Relaxed crystal structures

LiCo2Ni8 (C2/m), relaxed in r2SCAN:
{"group": "C2/m", "cell": {"a": 12.539, "b": 3.511, "c": 5.46, "beta": 104.67}, "sites": [["Li", "2a", 0, 0, 0], ["Co", "4i", 0.2696, 0, 0.3626], ["Ni", "4i", 0.0907, 0, 0.4579], ["Ni", "4i", 0.1828, 0, 0.909], ["Ni", "4i", 0.3636, 0, 0.8152], ["Ni", "4i", 0.4527, 0, 0.2764]]}

CoNi4Be (P4/mmm), relaxed in r2SCAN:
{"group": "P4/mmm", "cell": {"a": 2.474, "c": 9.717}, "sites": [["Co", "1a", 0, 0, 0], ["Ni", "2g", 0, 0, 0.3581], ["Ni", "2h", 0.5, 0.5, 0.1774], ["Be", "1d", 0.5, 0.5, 0.5]]}

CaCo2Ni3 (Cmmm), relaxed in r2SCAN:
{"group": "Cmmm", "cell": {"a": 4.753, "b": 8.732, "c": 3.956}, "sites": [["Ca", "2a", 0, 0, 0], ["Co", "4f", 0.25, 0.25, 0.5], ["Ni", "2c", 0.5, 0, 0.5], ["Ni", "4i", 0, 0.3211, 0]]}

CoNi3 (R-3m), relaxed in r2SCAN:
{"group": "R-3m", "cell": {"a": 2.454, "c": 24.272}, "sites": [["Co", "3a", 0, 0, 0], ["Ni", "3b", 0, 0, 0.5], ["Ni", "6c", 0, 0, 0.2502]]}
